Relaxed crystal structures

NaCo3O6 (C2/m), relaxed in r2SCAN+U:
{"group": "C2/m", "cell": {"a": 4.843, "b": 8.416, "c": 5.826, "beta": 106.95}, "sites": [["Na", "2a", 0, 0, 0], ["Co", "2d", 0, 0.5, 0.5], ["Co", "4h", 0, 0.1673, 0.5], ["O", "4i", 0.2209, 0, 0.6719], ["O", "8j", 0.23, 0.333, 0.6723]]}

Rb2Co2O5 (R-3m), relaxed in r2SCAN+U:
{"group": "R-3m", "cell": {"a": 5.823, "c": 15.753}, "sites": [["Rb", "3a", 0, 0, 0], ["Rb", "3b", 0, 0, 0.5], ["Co", "6c", 0, 0, 0.2899], ["O", "6c", 0, 0, 0.1823], ["O", "9e", 0.5, 0, 0]]}

Cs2Co2O5 (Cccm), relaxed in r2SCAN+U:
{"group": "Cccm", "cell": {"a": 7.85, "b": 15.653, "c": 6.004}, "sites": [["Cs", "8l", 0.1593, 0.6143, 0], ["Co", "8l", 0.1268, 0.1539, 0], ["O", "4e", 0.25, 0.25, 0], ["O", "8h", 0, 0.1545, 0.25], ["O", "8l", 0.2271, 0.4274, 0]]}

Cs3CoFeO5 (Ama2), relaxed in r2SCAN+U:
{"group": "Ama2", "cell": {"a": 5.973, "b": 20.789, "c": 7.157}, "sites": [["Cs", "4b", 0.25, 0.9149, 0.31], ["Cs", "4b", 0.25, 0.0547, 0.7604], ["Cs", "4b", 0.25, 0.2212, 0.6443], ["Co", "4b", 0.25, 0.1764, 0.145], ["Fe", "4b", 0.25, 0.3405, 0.3453], ["O", "4b", 0.25, 0.2602, 0.218], ["O", "8c", 0.4959, 0.1605, 0.0019], ["O", "4b", 0.25, 0.1238, 0.3357], ["O", "4b", 0.25, 0.4125, 0.2092]]}

Cs3CoFeO5 (Pm), relaxed in r2SCAN+U:
{"group": "Pm", "cell": {"a": 10.243, "b": 5.958, "c": 7.587, "beta": 109.64}, "sites": [["Cs", "1b", 0.347, 0.5, 0.382], ["Cs", "1b", 0.8256, 0.5, 0.3624], ["Cs", "1a", 0.1363, 0, 0.5531], ["Cs", "1a", 0.6399, 0, 0.5748], ["Cs", "1b", 0.9694, 0.5, 0.8991], ["Cs", "1a", 0.5009, 0, 0.0398], ["Co", "1a", 0.8355, 0, 0.088], ["Co", "1b", 0.276, 0.5, 0.8491], ["Fe", "1a", 0.1969, 0, 0.0886], ["Fe", "1b", 0.6367, 0.5, 0.8474], ["O", "1a", 0.0087, 0, 0.0748], ["O", "1b", 0.4568, 0.5, 0.8611], ["O", "2c", 0.2363, 0.2534, 0.9639], ["O", "2c", 0.738, 0.2466, 0.9734], ["O", "1a", 0.8343, 0, 0.3185], ["O", "1a", 0.3209, 0, 0.3194], ["O", "1b", 0.1595, 0.5, 0.6196], ["O", "1b", 0.6481, 0.5, 0.617]]}

Rb3Co2O5 (Pm), relaxed in r2SCAN+U:
{"group": "Pm", "cell": {"a": 9.927, "b": 5.825, "c": 7.184, "beta": 111.51}, "sites": [["Rb", "1b", 0.347, 0.5, 0.382], ["Rb", "1b", 0.823, 0.5, 0.3708], ["Rb", "1a", 0.1343, 0, 0.5601], ["Rb", "1a", 0.6515, 0, 0.5925], ["Rb", "1b", 0.9754, 0.5, 0.944], ["Rb", "1a", 0.4999, 0, 0.0184], ["Co", "1a", 0.8443, 0, 0.1262], ["Co", "1b", 0.2567, 0.5, 0.823], ["Co", "1a", 0.204, 0, 0.101], ["Co", "1b", 0.6354, 0.5, 0.8444], ["O", "1a", 0.0195, 0, 0.0936], ["O", "1b", 0.4527, 0.5, 0.8349], ["O", "2c", 0.2354, 0.2488, 0.9731], ["O", "2c", 0.7326, 0.2514, 0.9767], ["O", "1a", 0.8248, 0, 0.3564], ["O", "1a", 0.3318, 0, 0.3449], ["O", "1b", 0.1393, 0.5, 0.5749], ["O", "1b", 0.6478, 0.5, 0.6067]]}

Cs3CoFeO5 (Pm), relaxed in PBE+U:
{"group": "Pm", "cell": {"a": 10.352, "b": 6.005, "c": 7.718, "beta": 109.29}, "sites": [["Cs", "1b", 0.347, 0.5, 0.382], ["Cs", "1b", 0.8221, 0.5, 0.3549], ["Cs", "1a", 0.1343, 0, 0.5489], ["Cs", "1a", 0.6419, 0, 0.5765], ["Cs", "1b", 0.9705, 0.5, 0.8968], ["Cs", "1a", 0.5003, 0, 0.0364], ["Co", "1a", 0.8354, 0, 0.0846], ["Co", "1b", 0.2773, 0.5, 0.8488], ["Fe", "1a", 0.1963, 0, 0.0858], ["Fe", "1b", 0.637, 0.5, 0.8457], ["O", "1a", 0.0088, 0, 0.0709], ["O", "1b", 0.4587, 0.5, 0.8619], ["O", "2c", 0.2367, 0.2528, 0.9634], ["O", "2c", 0.738, 0.2472, 0.9698], ["O", "1a", 0.8341, 0, 0.3145], ["O", "1a", 0.3174, 0, 0.3146], ["O", "1b", 0.1625, 0.5, 0.6202], ["O", "1b", 0.647, 0.5, 0.6165]]}
